Relaxed structures: Im-3m Nb(100) on Pnma Sr3SiO(010)

5 cells of Nb(100) on 1 of Sr3SiO(010), with [012] along [100]; the film is strained by −3.3% and −3.5% in the plane and +4.0% along its normal. The learned potential PET-MAD placed the film on the substrate, for up to three pairs of terminations. DFT then relaxed up to 6 Å on each side of the interface, with the rest of the substrate held and the rest of the film rigid, and the same atoms of each slab alone.

The slab of Pnma Sr3SiO(010) alone (10 O, 10 Si and 30 Sr atoms), relaxed in r2SCAN+rVV10:
50
Lattice="7.1072 0 0 0 7.1204 0 0 0 38.4" pbc="T T F"
O 3.628 3.911 6.84
Sr 5.492 5.003 7.04
Sr 2.027 5.37 7.092
Sr 3.47 2.804 8.88
Sr 7.014 0.597 9.152
Si 0.224 3.663 9.216
Si 3.832 6.901 9.184
Sr 5.518 5.107 11.308
Sr 1.991 5.497 11.295
O 0.019 0.048 11.624
O 3.568 3.507 11.691
Sr 5.12 1.578 11.968
Sr 1.601 1.992 11.972
Si 3.437 0.025 14.167
Si 6.99 3.535 14.167
Sr 3.598 3.958 14.167
Sr 0.044 6.723 14.167
Sr 5.154 1.602 16.391
Sr 1.6 1.958 16.391
O 0 0 16.681
O 3.554 3.56 16.681
Sr 5.507 5.162 16.971
Sr 1.954 5.519 16.971
Sr 7.063 0.398 19.196
Sr 3.509 3.163 19.196
Si 0.117 3.585 19.196
Si 3.671 7.096 19.196
Sr 5.507 5.162 21.42
Sr 1.954 5.519 21.42
O 0 0 21.71
O 3.554 3.56 21.71
Sr 5.154 1.602 22
Sr 1.6 1.958 22
Si 3.437 0.025 24.224
Si 6.99 3.535 24.224
Sr 3.598 3.958 24.224
Sr 0.044 6.723 24.224
Sr 5.126 1.589 26.401
Sr 1.61 1.981 26.398
O 3.561 3.509 26.698
O 0.01 0.052 26.773
Sr 5.496 5.117 27.058
Sr 1.976 5.483 27.073
Sr 7.02 0.599 29.192
Si 0.213 3.693 29.171
Si 3.818 6.891 29.19
Sr 3.468 2.822 29.487
Sr 5.49 4.989 31.331
Sr 2.04 5.397 31.272
O 3.616 3.908 31.556

The strained slab of Im-3m Nb(100) alone (35 Nb atoms), relaxed in r2SCAN+rVV10:
35
Lattice="7.1072 0 0 0 7.1204 0 0 0 23.04" pbc="T T F"
Nb 5.223 0.636 6.499
Nb 2.38 2.06 6.499
Nb 6.645 3.484 6.499
Nb 3.802 4.908 6.499
Nb 0.959 6.332 6.499
Nb 0.248 1.354 8.098
Nb 4.512 2.778 8.098
Nb 1.669 4.202 8.098
Nb 5.934 5.626 8.098
Nb 3.091 7.05 8.098
Nb 5.222 0.646 9.764
Nb 2.379 2.07 9.764
Nb 6.644 3.494 9.764
Nb 3.801 4.918 9.764
Nb 0.958 6.342 9.764
Nb 0.247 1.36 11.518
Nb 4.511 2.784 11.518
Nb 1.668 4.208 11.518
Nb 5.933 5.632 11.518
Nb 3.09 7.056 11.518
Nb 5.221 0.649 13.23
Nb 2.378 2.073 13.23
Nb 6.643 3.497 13.23
Nb 3.8 4.921 13.23
Nb 0.957 6.345 13.23
Nb 0.247 1.362 14.925
Nb 4.512 2.786 14.925
Nb 1.669 4.21 14.925
Nb 5.933 5.634 14.925
Nb 3.09 7.058 14.925
Nb 5.221 0.652 16.516
Nb 2.379 2.076 16.516
Nb 6.643 3.5 16.516
Nb 3.8 4.924 16.516
Nb 0.957 6.348 16.516
